Relaxed structures from a DFT study of the coherent interface of C54 TiSi2(001) with Al-terminated α-Al2O3(0001)

They can include metastable forms and reference structures, such as a clean host or a free molecule. Learned potentials proposed many of the starting structures, and made any amorphous part.

A slab (Al32O48Si34Ti17), relaxed in r2SCAN with the first 131 atoms held:
131
Lattice="9.5153 0 0 4.7153 8.2648 0 0 0 29.5998" pbc="T T F"
Si 6.539 4.339 6.283
Ti 4.239 5.857 6.311
Si 11.366 7.177 6.243
Si 8.935 0.202 6.253
Si 4.139 0.59 6.296
Ti 6.643 1.75 6.308
Si 4.253 3.087 6.309
Si 8.955 3.475 6.322
Si 11.253 4.678 6.298
Ti 8.866 6.057 6.341
Si 6.563 7.61 6.304
Ti 1.757 1.935 6.353
Ti 8.94 1.826 8.321
Ti 6.565 5.962 8.318
Si 6.529 0.385 8.407
Si 6.576 3.199 8.443
Si 4.203 7.324 8.393
Si 1.774 0.469 8.461
Ti 4.157 1.829 8.54
Si 11.371 3.286 8.512
Si 4.124 4.522 8.482
Si 8.908 4.586 8.477
Ti 11.317 5.963 8.501
Si 8.971 7.389 8.479
Si 10.154 1.258 10.541
Si 7.742 2.468 10.514
Si 5.352 6.635 10.476
Ti 12.504 7.966 10.51
Si 5.465 1.104 10.583
Ti 5.376 3.868 10.633
Si 7.746 5.333 10.561
Ti 7.728 8.058 10.599
Si 2.937 2.504 10.731
Ti 10.103 3.925 10.68
Si 3.021 5.292 10.69
Si 10.077 6.59 10.653
Si 7.857 1.042 12.565
Ti 7.577 3.851 12.641
Ti 5.444 8.08 12.593
Si 5.227 2.297 12.73
Si 5.357 5.502 12.679
Si 7.73 6.59 12.705
Ti 10.225 7.99 12.736
Si 9.908 2.498 12.831
Ti 2.958 3.91 12.838
Si 12.67 6.695 12.785
Si 9.856 5.248 12.892
Si 3.169 0.818 13.085
Si 5.365 3.981 14.39
Ti 6.921 1.721 14.679
Si 2.131 2.206 14.768
Al 11.182 5.231 15.146
Al 8.296 4.198 15.188
Al 14.151 8.171 15.337
Al 9.398 8.187 15.44
O 0.907 1.457 15.889
O 5.277 4.127 16.042
O 7.822 0.169 16.104
O 3.069 2.48 16.138
O 10.013 4.172 16.071
O 12.592 5.628 16.116
O 10.309 6.721 16.063
O 5.415 6.83 16.146
O 5.58 1.381 16.162
O 7.941 2.665 16.154
O 7.978 5.557 16.204
O 7.843 8.239 16.255
Al 4.653 2.737 17.023
Al 7.009 6.82 16.963
Al 11.849 6.973 17.048
Al 9.542 2.702 17.066
Al 4.613 5.513 17.214
Al 2.422 1.261 17.427
Al 9.396 5.522 17.446
Al 7.109 1.398 17.45
O 3.951 4.012 18.238
O 4.006 1.466 18.338
O 8.773 1.45 18.282
O 10.956 2.699 18.257
O 6.17 2.754 18.278
O 8.743 3.988 18.322
O 6.296 5.594 18.26
O 11.059 5.607 18.307
O 13.267 6.886 18.288
O 6.312 8.148 18.307
O 11.079 8.169 18.295
O 8.54 6.868 18.36
Al 7.06 4.143 19.112
Al 11.839 4.117 19.105
Al 9.441 8.243 19.19
Al 14.199 8.226 19.161
Al 4.706 2.74 19.613
Al 9.453 2.735 19.634
Al 7.058 6.864 19.584
Al 11.822 6.85 19.616
O 5.452 1.269 20.495
O 10.203 1.269 20.488
O 3.067 2.831 20.47
O 7.818 2.816 20.482
O 5.594 4.108 20.469
O 10.36 4.102 20.473
O 7.798 5.395 20.472
O 12.57 5.391 20.465
O 5.427 6.964 20.482
O 10.197 6.97 20.503
O 7.95 8.237 20.503
O 12.711 8.238 20.484
Al 2.332 1.359 21.491
Al 7.089 1.359 21.499
Al 4.69 5.49 21.476
Al 9.446 5.49 21.483
Al 7.072 4.109 21.736
Al 11.833 4.111 21.733
Al 9.431 8.248 21.779
Al 14.188 8.247 21.761
O 1.53 0.082 22.633
O 6.292 0.083 22.647
O 3.836 1.302 22.638
O 8.595 1.296 22.634
O 1.626 2.698 22.622
O 6.382 2.7 22.629
O 3.888 4.215 22.615
O 8.647 4.211 22.614
O 6.193 5.424 22.612
O 10.954 5.423 22.614
O 3.979 6.824 22.621
O 8.741 6.822 22.633
Al 7.056 6.869 22.749
Al 4.701 2.745 22.78
Al 9.461 2.74 22.777
Al 11.813 6.867 22.773

A slab (Al32O48Si36Ti18), relaxed in r2SCAN with the first 134 atoms held:
134
Lattice="9.5153 0 0 4.7153 8.2648 0 0 0 29.5998" pbc="T T F"
Si 7.183 6.883 5.272
Ti 4.816 8.252 5.254
Si 2.485 1.343 5.261
Si 7.243 1.343 5.261
Si 4.769 2.596 5.284
Si 9.527 2.596 5.284
Ti 2.434 4.116 5.287
Ti 7.192 4.116 5.287
Si 4.851 5.643 5.289
Si 9.608 5.643 5.289
Si 11.94 6.883 5.272
Ti 9.573 8.252 5.254
Ti 4.827 4.116 7.347
Ti 9.585 4.116 7.347
Si 4.889 1.371 7.421
Si 9.647 1.371 7.421
Si 2.426 2.69 7.374
Si 7.184 2.69 7.374
Si 7.225 5.537 7.38
Si 11.983 5.537 7.38
Si 4.76 6.866 7.42
Si 9.518 6.866 7.42
Ti 7.179 8.249 7.453
Ti 11.937 8.249 7.453
Ti 3.637 2.047 9.529
Ti 8.395 2.047 9.529
Si 6.071 3.446 9.526
Si 10.828 3.446 9.526
Si 3.583 4.756 9.516
Si 8.34 4.756 9.516
Ti 6.021 6.209 9.524
Ti 10.778 6.209 9.524
Si 1.22 0.662 9.608
Si 5.978 0.662 9.608
Si 8.433 7.606 9.606
Si 13.191 7.606 9.606
Si 5.821 4.796 11.556
Si 10.578 4.796 11.556
Si 3.516 0.779 11.724
Si 8.274 0.779 11.724
Ti 1.3 2.068 11.721
Ti 6.058 2.068 11.721
Si 3.837 3.395 11.661
Si 8.595 3.395 11.661
Ti 3.594 6.125 11.68
Ti 8.352 6.125 11.68
Si 6.258 7.512 11.733
Si 11.016 7.512 11.733
Si 2.501 4.338 13.241
Si 7.259 4.338 13.241
Si 4.625 7.817 13.331
Si 9.383 7.817 13.331
Ti 7.06 6.874 14.431
Ti 11.818 6.874 14.431
Al 2.331 4.058 15.646
Al 7.089 4.058 15.646
Al 4.728 0.07 15.681
Al 9.485 0.07 15.681
O 6.313 5.637 16.054
O 11.071 5.637 16.054
O 8.531 6.86 16.114
O 13.289 6.86 16.114
O 6.392 8.175 16.094
O 11.149 8.175 16.094
O 3.922 1.473 16.211
O 8.68 1.473 16.211
O 6.218 2.689 16.199
O 10.976 2.689 16.199
O 3.973 4.098 16.195
O 8.73 4.098 16.195
Al 2.348 1.388 17.048
Al 7.106 1.388 17.048
Al 4.695 5.506 16.999
Al 9.452 5.506 16.999
Al 4.713 2.765 17.305
Al 9.471 2.765 17.305
Al 7.082 6.89 17.43
Al 11.84 6.89 17.43
O 3.081 0.087 18.32
O 7.838 0.087 18.32
O 0.881 1.356 18.3
O 5.639 1.356 18.3
O 3.086 2.65 18.338
O 7.844 2.65 18.338
O 5.46 4.262 18.282
O 10.218 4.262 18.282
O 3.228 5.524 18.308
O 7.986 5.524 18.308
O 5.419 6.8 18.261
O 10.177 6.8 18.261
Al 4.73 0.009 19.177
Al 9.488 0.009 19.177
Al 7.09 4.124 19.161
Al 11.848 4.124 19.161
Al 2.348 1.388 19.618
Al 7.106 1.388 19.618
Al 4.707 5.507 19.605
Al 9.464 5.507 19.605
O 1.457 0.007 20.496
O 6.214 0.007 20.496
O 3.982 1.279 20.503
O 8.74 1.279 20.503
O 6.355 2.851 20.492
O 11.113 2.851 20.492
O 3.814 4.145 20.493
O 8.571 4.145 20.493
O 6.338 5.422 20.487
O 11.096 5.422 20.487
O 8.728 6.977 20.487
O 13.486 6.977 20.487
Al 4.719 2.755 21.497
Al 9.477 2.755 21.497
Al 7.079 6.887 21.495
Al 11.836 6.887 21.495
Al 4.738 0 21.772
Al 9.496 0 21.772
Al 7.092 4.133 21.763
Al 11.85 4.133 21.763
O 5.429 1.419 22.641
O 10.186 1.419 22.641
O 3.215 2.819 22.633
O 7.972 2.819 22.633
O 5.52 4.032 22.636
O 10.277 4.032 22.636
O 7.783 5.552 22.634
O 12.541 5.552 22.634
O 5.574 6.95 22.638
O 10.332 6.95 22.638
O 7.878 8.161 22.639
O 12.636 8.161 22.639
Al 2.354 1.373 22.781
Al 7.111 1.373 22.781
Al 4.708 5.507 22.772
Al 9.466 5.507 22.772

A slab (Al32O48Si42Ti21), relaxed in r2SCAN with the first 143 atoms held:
143
Lattice="9.5153 0 0 4.7153 8.2648 0 0 0 29.5998" pbc="T T F"
Si 7.938 2.341 4.141
Ti 5.555 3.669 4.183
Si 3.255 5.18 4.149
Si 0.954 0.686 4.155
Si 5.652 1.06 4.151
Si 3.245 1.956 4.181
Ti 10.455 3.483 4.208
Si 8.07 4.827 4.154
Si 10.364 6.077 4.181
Si 5.541 6.471 4.15
Ti 8.057 7.618 4.196
Ti 12.665 7.793 4.179
Ti 3.236 3.578 6.234
Ti 10.36 7.707 6.221
Si 3.294 0.8 6.321
Si 8.058 0.886 6.29
Si 10.351 2.136 6.332
Si 5.585 2.225 6.298
Si 10.409 4.93 6.331
Si 5.661 5.014 6.31
Si 7.949 6.263 6.319
Si 12.718 6.347 6.291
Ti 8.001 3.574 6.389
Ti 5.609 7.708 6.395
Si 4.432 0.065 8.419
Ti 6.822 1.547 8.408
Si 4.451 2.931 8.418
Si 11.539 4.224 8.447
Ti 4.41 5.671 8.425
Si 11.592 7.038 8.407
Si 9.139 0.172 8.489
Ti 2.073 1.478 8.462
Si 9.251 2.898 8.524
Si 6.751 4.295 8.499
Ti 9.196 5.622 8.457
Si 6.871 7.002 8.525
Si 6.592 0.116 10.424
Ti 4.426 1.492 10.544
Si 6.752 2.905 10.547
Si 4.36 4.25 10.515
Si 4.563 7.052 10.52
Si 2.047 0.104 10.624
Si 2.094 2.898 10.584
Si 9.115 4.271 10.609
Ti 11.581 5.632 10.631
Si 9.272 6.975 10.614
Ti 9.203 1.515 10.723
Ti 6.726 5.658 10.768
Si 12.724 8.072 12.229
Si 3.239 2.249 12.684
Si 7.807 2.651 12.742
Ti 10.243 3.386 12.718
Ti 5.531 3.653 12.653
Ti 8.169 7.781 12.687
Si 10.208 6.044 12.794
Si 4.783 6.136 12.841
Si 1.297 0.806 12.963
Si 5.41 1.136 12.968
Si 2.894 4.673 13.107
Si 7.937 5.07 13.066
Si 8.837 1.204 14.244
Ti 12.043 7.152 14.391
Ti 6.58 6.851 14.548
Al 9.227 8.262 15.313
Al 7.01 4.152 15.435
Al 11.729 4.112 15.48
O 10.981 8.162 16.022
O 8.613 1.4 16.092
O 6.151 2.77 16.125
O 10.963 5.591 16.125
O 3.872 1.39 16.189
O 10.889 2.721 16.173
O 3.828 4.043 16.176
O 8.607 4.076 16.17
O 6.192 5.59 16.2
O 13.219 6.832 16.177
O 8.428 6.855 16.158
O 6.228 8.144 16.188
Al 6.914 1.384 16.913
Al 9.342 5.509 16.936
Al 14.103 8.219 16.882
Al 2.29 1.384 16.95
Al 4.562 5.413 16.986
Al 4.612 2.729 17.205
Al 9.372 2.826 17.262
Al 11.676 6.806 17.335
Al 7.038 6.865 17.413
O 7.855 0.043 18.175
O 10.169 1.248 18.178
O 5.281 6.888 18.246
O 5.575 1.339 18.262
O 2.95 2.595 18.313
O 7.744 2.611 18.281
O 5.324 4.242 18.298
O 10.091 4.224 18.296
O 7.887 5.504 18.33
O 12.64 5.496 18.33
O 10.087 6.771 18.285
O 2.967 0.078 18.352
Al 6.98 4.105 19.106
Al 11.729 4.085 19.121
Al 9.365 8.248 19.12
Al 14.096 8.254 19.37
Al 2.303 1.35 19.599
Al 6.994 1.408 19.566
Al 4.571 5.459 19.6
Al 9.36 5.487 19.576
O 1.349 0.013 20.525
O 3.911 1.261 20.484
O 8.616 1.254 20.509
O 6.254 2.844 20.461
O 11 2.791 20.462
O 3.696 4.103 20.488
O 8.465 4.119 20.483
O 6.212 5.425 20.475
O 10.986 5.39 20.492
O 8.63 6.957 20.49
O 13.385 6.954 20.521
O 10.863 8.259 20.451
Al 4.619 2.733 21.478
Al 9.374 2.74 21.486
Al 6.982 6.862 21.494
Al 11.726 6.865 21.489
Al 6.992 4.115 21.729
Al 11.748 4.111 21.74
Al 9.351 8.245 21.736
Al 14.107 8.24 21.876
O 5.322 1.397 22.616
O 3.113 2.8 22.618
O 7.866 2.798 22.613
O 5.424 4.002 22.616
O 10.178 4.006 22.617
O 7.681 5.527 22.616
O 12.442 5.527 22.625
O 10.231 6.938 22.616
O 7.777 8.147 22.622
O 10.082 1.41 22.67
Al 9.368 5.487 22.71
O 5.48 6.918 22.672
O 12.518 8.142 22.668
Al 2.255 1.358 22.779
Al 6.998 1.361 22.772
Al 4.608 5.47 22.77

A slab (Al32O48Si32Ti16), relaxed in r2SCAN with the first 128 atoms held:
128
Lattice="9.5153 0 0 4.7153 8.2648 0 0 0 29.5998" pbc="T T F"
Si 6.875 2.84 7.069
Ti 4.586 4.36 7.095
Si 2.058 3.213 7.042
Si 11.718 5.666 7.033
Si 9.167 7.355 7.047
Ti 6.979 0.213 7.117
Ti 2.073 0.417 7.121
Si 4.601 1.548 7.055
Si 9.277 1.934 7.101
Ti 9.187 4.53 7.094
Si 6.897 6.049 7.056
Si 4.497 6.955 7.104
Ti 9.285 0.317 9.155
Si 6.938 1.672 9.198
Si 4.457 2.999 9.188
Si 9.25 3.091 9.244
Ti 6.885 4.446 9.162
Si 4.524 5.797 9.246
Si 9.312 5.893 9.176
Si 11.606 7.125 9.236
Si 6.829 7.224 9.191
Ti 4.521 0.315 9.304
Si 2.171 1.768 9.255
Ti 11.647 4.444 9.285
Si 8.11 1.042 11.328
Ti 5.707 2.367 11.304
Ti 8.063 6.523 11.282
Si 5.646 7.829 11.318
Si 3.357 3.705 11.396
Si 8.068 3.784 11.362
Si 5.695 5.099 11.367
Si 10.413 5.178 11.374
Ti 12.819 6.491 11.442
Si 10.468 7.893 11.422
Si 3.314 1.01 11.456
Ti 10.46 2.414 11.458
Si 1.178 0.775 13.35
Si 5.702 1.062 13.427
Si 5.666 3.741 13.423
Si 8.111 5.15 13.385
Si 8.096 7.761 13.448
Si 12.735 8.108 13.396
Si 10.454 3.994 13.472
Si 3.321 4.934 13.462
Ti 8.071 2.443 13.601
Ti 5.68 6.478 13.581
Ti 10.442 6.557 13.672
Ti 3.329 2.383 13.77
Al 4.76 0.046 15.613
Al 9.538 0.046 15.601
Al 7.1 4.183 15.585
O 7.971 2.67 15.943
O 3.236 2.65 16.023
O 5.579 6.795 15.992
O 10.351 6.806 15.964
O 0.89 1.409 16.229
O 10.256 4.176 16.21
O 7.982 5.527 16.247
O 3.249 5.553 16.19
O 3.162 0.045 16.273
O 7.94 0.063 16.269
O 5.658 1.369 16.291
O 5.522 4.179 16.29
Al 2.419 4.094 16.687
Al 4.808 2.725 17.031
Al 9.48 2.751 16.972
Al 7.125 6.881 17.024
Al 11.888 6.906 16.986
Al 2.396 1.32 17.321
Al 7.144 1.344 17.338
Al 4.765 5.546 17.275
Al 9.466 5.486 17.292
O 11.092 2.83 18.209
O 3.874 4.042 18.197
O 11.149 5.541 18.238
O 4.011 1.495 18.347
O 8.78 1.516 18.311
O 6.223 2.744 18.345
O 8.753 4.003 18.308
O 6.349 5.641 18.323
O 8.607 6.859 18.322
O 13.358 6.875 18.327
O 11.126 8.111 18.316
O 6.363 8.152 18.312
Al 0.01 0.007 19.149
Al 7.1 4.151 19.146
Al 9.481 8.242 19.154
Al 2.358 4.129 19.309
Al 4.755 2.701 19.629
Al 9.448 2.763 19.607
Al 7.098 6.883 19.606
Al 11.884 6.894 19.597
O 5.495 1.259 20.505
O 10.252 1.31 20.469
O 7.852 2.848 20.516
O 3.12 2.856 20.524
O 5.603 4.119 20.481
O 10.392 4.105 20.505
O 7.835 5.41 20.494
O 12.591 5.414 20.511
O 5.474 6.986 20.517
O 10.247 6.955 20.502
O 7.996 8.246 20.502
O 12.759 8.263 20.495
Al 2.368 1.371 21.499
Al 7.128 1.371 21.505
Al 4.731 5.508 21.502
Al 9.482 5.509 21.5
Al 2.356 4.127 21.842
Al 7.109 4.126 21.761
Al 9.472 8.258 21.766
Al 14.226 8.26 21.759
O 1.566 0.105 22.636
O 6.325 0.1 22.65
O 3.875 1.312 22.638
O 8.633 1.305 22.637
O 6.42 2.712 22.643
O 8.685 4.231 22.639
O 6.231 5.439 22.633
O 4.016 6.842 22.637
O 8.776 6.841 22.636
O 1.657 2.702 22.661
O 3.935 4.232 22.671
O 10.983 5.444 22.663
Al 7.091 6.889 22.746
Al 4.741 2.751 22.802
Al 9.486 2.752 22.782
Al 11.849 6.891 22.779

A slab (Al32O48Si38Ti19), relaxed in r2SCAN with the first 137 atoms held:
137
Lattice="9.5153 0 0 4.7153 8.2648 0 0 0 29.5998" pbc="T T F"
Si 2.148 2.306 4.856
Ti 9.272 3.643 4.885
Si 11.782 4.783 4.833
Si 9.249 6.473 4.826
Si 4.661 0.688 4.869
Si 9.359 1.048 4.896
Si 6.958 1.967 4.909
Ti 4.648 3.46 4.93
Si 6.967 5.141 4.87
Si 4.545 6.058 4.891
Ti 11.77 7.617 4.908
Ti 6.857 7.769 4.894
Ti 4.554 7.692 6.945
Si 7.006 0.795 7.044
Si 2.263 0.871 7.015
Si 9.304 2.202 7.036
Ti 6.96 3.562 6.98
Si 4.622 4.918 7.045
Si 9.38 4.997 6.998
Si 11.658 6.241 7.002
Si 6.891 6.329 7
Si 4.544 2.106 7.07
Ti 2.22 3.557 7.088
Ti 9.31 7.684 7.086
Ti 1.034 1.505 9.147
Ti 3.349 5.589 9.149
Ti 8.116 5.633 9.105
Si 5.765 7.012 9.143
Si 8.132 0.047 9.165
Si 3.338 0.082 9.22
Ti 5.789 1.466 9.2
Si 8.174 2.902 9.182
Si 5.76 4.234 9.196
Si 10.47 4.258 9.178
Si 10.564 6.993 9.193
Si 3.43 2.883 9.258
Si 0.833 0.138 11.245
Si 10.294 2.873 11.243
Si 8.358 4.33 11.242
Si 13.116 6.942 11.246
Si 5.554 0.093 11.312
Si 5.632 2.853 11.26
Si 3.565 4.388 11.35
Si 8.317 6.901 11.269
Ti 3.332 1.489 11.424
Ti 8.122 1.452 11.375
Ti 5.865 5.638 11.385
Ti 10.615 5.629 11.392
Si 7.143 3.537 13.012
Si 6.865 7.583 12.98
Si 11.696 7.58 12.986
Si 2.108 3.549 13.059
Si 9.707 1.445 13.335
Si 4.824 1.114 13.444
Ti 4.667 3.622 13.478
Ti 2.454 1.289 14.545
Ti 7.251 1.345 14.477
Al 7.126 4.088 15.472
Al 11.813 4.114 15.53
Al 9.46 8.205 15.555
O 5.417 4.069 15.988
O 7.826 0.061 16.149
O 3.176 5.488 16.142
O 7.947 5.458 16.144
O 3.081 0.048 16.2
O 5.654 1.332 16.227
O 0.912 1.358 16.236
O 3.105 2.611 16.164
O 7.877 2.603 16.154
O 10.215 4.137 16.191
O 5.516 6.747 16.177
O 10.21 6.778 16.18
Al 4.702 8.181 16.692
Al 4.741 2.704 16.992
Al 9.5 2.749 17.001
Al 7.112 6.788 16.969
Al 11.799 6.824 16.959
Al 4.728 5.417 17.188
Al 9.462 5.46 17.256
Al 7.072 1.336 17.428
Al 2.373 1.368 17.458
O 8.789 1.35 18.246
O 13.386 6.961 18.173
O 4.002 1.447 18.331
O 6.199 2.723 18.314
O 4.009 3.994 18.259
O 8.751 3.96 18.306
O 6.341 5.552 18.298
O 11.127 5.603 18.311
O 8.517 6.848 18.297
O 6.254 8.148 18.291
O 10.961 2.723 18.362
O 11.103 8.126 18.352
Al 2.371 4.132 19.132
Al 7.106 4.102 19.142
Al 9.435 8.213 19.159
Al 4.692 8.222 19.325
Al 4.732 2.723 19.603
Al 9.512 2.755 19.619
Al 7.072 6.814 19.585
Al 11.792 6.861 19.598
O 5.463 1.255 20.505
O 10.208 1.26 20.528
O 3.1 2.829 20.495
O 7.864 2.794 20.487
O 5.617 4.086 20.501
O 10.382 4.112 20.505
O 7.824 5.373 20.488
O 12.6 5.412 20.459
O 5.449 6.95 20.518
O 10.183 6.951 20.501
O 7.946 8.215 20.483
O 12.732 8.205 20.518
Al 2.354 1.347 21.502
Al 7.104 1.349 21.507
Al 4.707 5.475 21.496
Al 9.464 5.48 21.497
Al 11.847 4.103 21.75
Al 7.091 4.1 21.755
Al 9.448 8.233 21.763
Al 14.206 8.234 21.852
O 6.307 0.068 22.642
O 3.853 1.282 22.632
O 1.644 2.685 22.634
O 6.403 2.685 22.636
O 3.903 4.208 22.627
O 8.662 4.206 22.636
O 6.213 5.415 22.632
O 10.974 5.415 22.631
O 8.762 6.815 22.64
O 1.56 0.07 22.669
O 8.605 1.289 22.671
Al 4.717 2.731 22.738
O 3.997 6.806 22.668
Al 9.477 2.735 22.779
Al 7.083 6.854 22.779
Al 11.828 6.857 22.797

A slab (Al32O48Si28Ti14), relaxed in r2SCAN with the first 122 atoms held:
122
Lattice="9.5153 0 0 4.7153 8.2648 0 0 0 29.5998" pbc="T T F"
Si 4.725 2.667 7.363
Ti 2.424 4.196 7.378
Si 2.47 1.342 7.323
Si 9.407 3.096 7.339
Ti 4.86 0.071 7.438
Ti 9.458 0.259 7.389
Si 7.147 1.8 7.422
Si 9.536 5.561 7.375
Si 4.73 5.936 7.398
Si 11.84 6.811 7.378
Si 7.059 7.152 7.361
Ti 7.021 4.385 7.453
Ti 4.75 4.289 9.419
Ti 7.13 0.175 9.456
Si 9.551 1.593 9.51
Si 2.339 2.868 9.514
Si 11.911 5.61 9.515
Ti 2.398 0.155 9.592
Si 4.784 1.515 9.556
Si 7.074 2.951 9.609
Ti 9.476 4.308 9.605
Si 7.135 5.722 9.586
Si 9.45 7.001 9.592
Si 4.705 7.111 9.551
Si 1.232 0.994 11.647
Si 10.656 3.414 11.611
Si 3.687 5.11 11.62
Si 12.918 7.573 11.577
Si 6.054 1.068 11.723
Ti 3.561 2.244 11.693
Ti 8.342 2.156 11.704
Si 5.8 3.596 11.685
Ti 10.711 6.217 11.693
Ti 5.93 6.459 11.734
Si 8.295 7.69 11.729
Si 8.402 5.198 11.803
Si 9.346 0.276 13.293
Si 11.797 4.413 13.298
Si 7.402 3.85 13.396
Si 9.926 7.942 13.409
Ti 7.149 1.356 14.534
Ti 9.513 5.469 14.526
Al 4.698 0.003 15.737
Al 2.424 4.075 15.705
Al 7.043 4.139 15.748
Al 4.769 8.206 15.705
O 7.821 0.063 16.139
O 10.185 4.191 16.126
O 5.668 1.411 16.175
O 7.865 2.604 16.184
O 8.03 5.54 16.168
O 10.223 6.731 16.188
O 3.083 0.018 16.278
O 0.831 1.384 16.268
O 3.16 2.628 16.263
O 5.431 4.152 16.291
O 3.19 5.52 16.277
O 5.518 6.763 16.259
Al 4.724 2.742 17.122
Al 9.497 2.722 17.072
Al 7.085 6.877 17.114
Al 11.852 6.855 17.078
Al 2.353 1.353 17.372
Al 4.709 5.489 17.378
Al 7.114 1.358 17.512
Al 9.474 5.492 17.509
O 8.729 4.002 18.331
O 11.085 8.133 18.336
O 4.019 1.451 18.373
O 8.744 1.459 18.385
O 6.211 2.72 18.394
O 10.943 2.759 18.355
O 3.999 4.014 18.411
O 6.379 5.585 18.371
O 11.101 5.591 18.387
O 8.568 6.853 18.391
O 13.301 6.893 18.359
O 6.359 8.147 18.405
Al 2.353 4.108 19.234
Al 7.093 4.117 19.249
Al 4.712 8.242 19.233
Al 9.45 8.249 19.249
Al 4.72 2.734 19.692
Al 9.491 2.727 19.68
Al 7.078 6.866 19.689
Al 11.849 6.859 19.683
O 5.473 1.265 20.566
O 10.228 1.266 20.563
O 3.087 2.824 20.57
O 7.858 2.834 20.564
O 5.625 4.101 20.575
O 10.372 4.104 20.561
O 7.832 5.397 20.564
O 12.585 5.399 20.565
O 5.446 6.957 20.568
O 10.215 6.966 20.565
O 7.982 8.233 20.574
O 12.73 8.237 20.562
Al 2.355 1.357 21.571
Al 7.114 1.358 21.569
Al 4.713 5.489 21.571
Al 9.472 5.49 21.569
Al 7.099 4.113 21.844
Al 11.854 4.111 21.837
Al 9.457 8.246 21.845
Al 14.211 8.244 21.836
O 1.555 0.081 22.709
O 6.315 0.082 22.714
O 3.861 1.296 22.712
O 8.618 1.294 22.705
O 1.648 2.694 22.711
O 6.408 2.693 22.712
O 3.913 4.213 22.71
O 8.672 4.215 22.713
O 6.219 5.429 22.711
O 10.975 5.426 22.706
O 4.006 6.826 22.71
O 8.766 6.825 22.712
Al 9.481 2.738 22.847
Al 11.839 6.87 22.847
Al 4.726 2.739 22.855
Al 7.083 6.872 22.854

A slab (Al32O48Si28Ti14), relaxed in r2SCAN with the first 122 atoms held:
122
Lattice="9.5153 0 0 4.7153 8.2648 0 0 0 29.5998" pbc="T T F"
Si 6.755 2.832 7.23
Ti 4.379 4.141 7.279
Si 9.34 1.109 7.235
Si 4.498 1.499 7.215
Si 6.905 5.278 7.229
Si 9.209 6.602 7.244
Ti 6.798 0.031 7.297
Si 2.109 2.414 7.258
Ti 9.304 3.965 7.275
Si 11.584 5.702 7.26
Si 4.394 6.946 7.269
Ti 6.914 8.086 7.267
Ti 11.598 4.057 9.305
Si 2.182 1.292 9.422
Si 6.933 1.398 9.426
Si 4.456 2.637 9.368
Si 9.231 2.565 9.373
Si 9.229 5.423 9.372
Si 4.462 5.504 9.39
Si 6.796 6.746 9.392
Si 11.537 6.838 9.418
Ti 9.192 8.179 9.36
Ti 6.841 4.065 9.481
Ti 13.949 8.181 9.532
Si 3.431 3.453 11.44
Si 8.273 3.385 11.52
Si 10.382 4.799 11.516
Si 3.28 0.593 11.624
Ti 5.728 2.118 11.604
Ti 10.515 2.054 11.604
Si 5.53 4.832 11.602
Ti 7.989 6.052 11.567
Ti 12.752 6.146 11.591
Si 5.686 7.35 11.64
Si 10.313 7.394 11.577
Si 7.935 0.643 11.682
Si 11.59 3.833 13.258
Si 6.856 3.883 13.26
Si 9.626 0.417 13.377
Si 4.901 0.495 13.394
Ti 2.443 1.361 14.474
Ti 7.226 1.378 14.457
Al 2.414 4.172 15.657
Al 7.172 4.172 15.662
Al 4.788 8.188 15.719
Al 9.549 8.19 15.718
O 3.12 0.068 16.124
O 7.876 0.072 16.126
O 3.204 2.604 16.085
O 7.969 2.606 16.083
O 0.995 1.391 16.159
O 5.754 1.393 16.155
O 5.535 4.147 16.233
O 10.295 4.147 16.233
O 3.285 5.545 16.215
O 8.043 5.544 16.219
O 5.583 6.775 16.244
O 10.34 6.775 16.241
Al 4.818 2.74 17.035
Al 9.577 2.742 17.038
Al 7.16 6.848 17.074
Al 11.918 6.849 17.071
Al 4.793 5.478 17.331
Al 9.551 5.479 17.332
Al 2.431 1.354 17.471
Al 7.189 1.353 17.467
O 4.094 1.442 18.294
O 8.852 1.443 18.294
O 6.285 2.72 18.345
O 11.042 2.72 18.347
O 4.05 3.981 18.315
O 8.809 3.982 18.316
O 8.628 6.885 18.327
O 13.385 6.885 18.325
O 6.424 5.594 18.368
O 11.182 5.594 18.367
O 6.431 8.155 18.352
O 11.188 8.155 18.351
Al 2.421 4.122 19.192
Al 7.179 4.121 19.192
Al 4.78 8.231 19.208
Al 9.539 8.231 19.208
Al 4.805 2.737 19.64
Al 9.563 2.737 19.641
Al 7.162 6.855 19.648
Al 11.919 6.855 19.647
O 0.784 1.265 20.52
O 5.541 1.265 20.52
O 3.174 2.821 20.521
O 7.931 2.821 20.521
O 5.698 4.099 20.526
O 10.455 4.1 20.527
O 3.156 5.393 20.523
O 7.913 5.393 20.524
O 5.528 6.964 20.533
O 10.286 6.963 20.533
O 8.055 8.235 20.526
O 12.812 8.235 20.526
Al 2.433 1.356 21.528
Al 7.19 1.356 21.527
Al 4.791 5.488 21.529
Al 9.549 5.488 21.529
Al 2.418 4.11 21.795
Al 7.176 4.11 21.796
Al 4.773 8.244 21.804
Al 9.531 8.244 21.804
O 1.634 0.081 22.671
O 6.391 0.081 22.671
O 3.937 1.293 22.67
O 8.694 1.293 22.67
O 1.727 2.691 22.667
O 6.485 2.691 22.666
O 3.991 4.211 22.669
O 8.749 4.211 22.669
O 6.297 5.425 22.666
O 11.054 5.425 22.666
O 4.083 6.824 22.673
O 8.84 6.824 22.673
Al 4.803 2.737 22.805
Al 9.56 2.736 22.806
Al 7.158 6.869 22.814
Al 11.916 6.87 22.813
